Relaxed structures: Pm-3m PrMg(111) on R-3 La4Ti3O12(0001)

1 cell of PrMg(111) on 1 of La4Ti3O12(0001), with [01-1] along [1-210]; the film is strained by +0.4% and +0.4% in the plane and −0.1% along its normal. The learned potential PET-MAD placed the film on the substrate, for up to three pairs of terminations. DFT then relaxed up to 6 Å on each side of the interface, with the rest of the substrate held and the rest of the film rigid, and the same atoms of each slab alone.

The interface (12 La, 6 Mg, 36 O, 6 Pr and 9 Ti atoms), relaxed in r2SCAN+rVV10:
69
Lattice="5.5496 0 0 -2.7748 4.8061 0 0 0 51.2" pbc="T T F"
O 3.93 0.423 6.827
O 1.173 1.196 6.828
La 0 3.211 6.797
O 3.224 3.193 6.827
Ti 2.774 1.603 7.607
La 5.548 0.001 8.735
O -1.185 2.112 8.947
O 1.534 2.727 8.94
O -0.358 4.768 8.938
Ti 0 3.204 10.078
O 0.339 1.615 11.132
O -1.54 3.713 11.135
O 1.22 4.294 11.124
La 2.775 1.602 11.231
Ti 0 0 12.415
O 1.602 0.502 13.23
O 4.314 1.136 13.23
O 2.409 3.168 13.23
La 0 3.204 13.532
La 2.775 1.602 15.231
O 0.366 1.638 15.533
O -1.539 3.67 15.533
O 1.173 4.304 15.533
Ti 0 0 16.348
La 0 3.204 17.532
O 1.549 0.525 17.649
O 4.321 1.079 17.649
O 2.454 3.202 17.649
Ti 2.775 1.602 18.729
O 3.095 0.002 19.808
O 1.229 2.125 19.808
O 4.001 2.679 19.808
La 0 0 19.925
Ti 0 3.204 21.109
O -0.366 1.566 21.924
O 1.602 3.706 21.924
O -1.235 4.34 21.924
La 2.775 1.602 22.226
La 0 0 23.925
O 3.141 0.036 24.227
O 1.236 2.068 24.227
O 3.948 2.702 24.227
Ti 0 3.204 25.042
La 2.776 1.603 26.166
O -0.316 1.63 26.372
O 1.526 3.72 26.367
O -1.206 4.266 26.373
Ti 0.002 0 27.407
La 0.002 3.205 28.531
O 4.014 0.527 28.567
O 1.226 1.067 28.57
O 3.085 3.21 28.566
Ti 2.777 1.603 29.706
La 0.004 0.001 30.703
O 2.476 0.025 30.806
O 4.299 2.128 30.803
O 1.567 2.652 30.811
Mg 0.002 3.205 32.002
Pr 2.776 1.603 32.929
Mg -2.757 4.799 34.206
Pr 0.007 3.201 35.381
Mg 2.772 1.603 36.443
Pr -2.771 4.805 37.626
Mg 0.003 3.203 38.754
Pr 2.778 1.598 39.876
Mg -2.768 4.803 41.109
Pr 0.009 3.2 42.242
Mg 2.788 1.596 43.238
Pr -2.758 4.797 44.372

The strained slab of Pm-3m PrMg(111) alone (6 Mg and 6 Pr atoms), relaxed in r2SCAN+rVV10:
12
Lattice="5.5496 0 0 -2.7748 4.8061 0 0 0 25.6" pbc="T T F"
Mg 0.009 3.206 6.747
Pr 2.79 1.601 7.788
Mg 0.014 0 8.559
Pr 0.017 3.204 9.915
Mg 2.786 1.606 11.066
Pr 0.011 0.006 12.138
Mg 0.011 3.21 13.265
Pr 2.786 1.605 14.387
Mg 0.014 0.004 15.621
Pr 0.017 3.207 16.753
Mg 2.795 1.603 17.749
Pr -2.751 4.804 18.883

The interface (12 La, 6 Mg, 36 O, 6 Pr and 9 Ti atoms), relaxed in r2SCAN+rVV10:
69
Lattice="5.5496 0 0 -2.7748 4.8061 0 0 0 51.84" pbc="T T F"
O 3.93 0.423 6.783
O 1.173 1.196 6.784
La 0 3.211 6.753
O 3.224 3.193 6.784
Ti 2.774 1.603 7.564
La 5.548 0.001 8.691
O -1.185 2.112 8.903
O 1.534 2.727 8.897
O -0.358 4.768 8.894
Ti 0 3.204 10.035
O 0.339 1.615 11.088
O -1.54 3.713 11.092
O 1.22 4.294 11.081
La 2.775 1.602 11.188
Ti 0 0 12.371
O 1.602 0.502 13.187
O 4.314 1.136 13.187
O 2.409 3.168 13.187
La 0 3.204 13.489
La 2.775 1.602 15.187
O 0.366 1.638 15.489
O -1.539 3.67 15.489
O 1.173 4.304 15.489
Ti 0 0 16.305
La 0 3.204 17.488
O 1.549 0.525 17.605
O 4.321 1.079 17.605
O 2.454 3.202 17.605
Ti 2.775 1.602 18.685
O 3.095 0.002 19.765
O 1.229 2.125 19.765
O 4.001 2.679 19.765
La 0 0 19.882
Ti 0 3.204 21.065
O -0.366 1.566 21.881
O 1.602 3.706 21.881
O -1.235 4.34 21.881
La 2.775 1.602 22.183
La 0 0 23.881
O 3.141 0.036 24.183
O 1.236 2.068 24.183
O 3.948 2.702 24.183
Ti 0 3.204 24.999
La 2.775 1.601 26.155
O -0.317 1.613 26.313
O 1.536 3.722 26.315
O -1.215 4.271 26.317
Ti -2.773 4.805 27.348
O 4.014 0.521 28.509
O 1.223 1.07 28.509
O 3.095 3.215 28.513
La 0.003 3.203 28.553
Ti 2.777 1.6 29.764
La -2.771 4.803 30.585
O -1.196 2.109 30.674
O 1.546 2.708 30.674
O -0.342 4.786 30.675
Pr 0.006 3.2 32.486
Mg 2.77 4.805 34.134
Pr 2.772 1.597 35.106
Mg -0.004 3.199 36.114
Pr 5.533 0.002 37.416
Mg 2.755 1.606 38.456
Pr -0.02 3.208 39.584
Mg 5.53 0.001 40.718
Pr 2.752 1.602 41.846
Mg -0.021 3.195 43.178
Pr 2.755 4.796 44.089
Mg 2.757 1.594 45.008

The strained slab of Pm-3m PrMg(111) alone (6 Mg and 6 Pr atoms), relaxed in r2SCAN+rVV10:
12
Lattice="5.5496 0 0 -2.7748 4.8061 0 0 0 25.6" pbc="T T F"
Pr 0.003 3.196 6.803
Mg 2.77 4.802 7.866
Pr 2.784 1.589 8.958
Mg 0.013 3.187 10.089
Pr 2.775 4.794 11.221
Mg 2.774 1.589 12.334
Pr -0.001 3.191 13.462
Mg 2.774 4.79 14.597
Pr 2.771 1.584 15.725
Mg -0.002 3.178 17.056
Pr 2.774 4.779 17.967
Mg 2.776 1.576 18.886
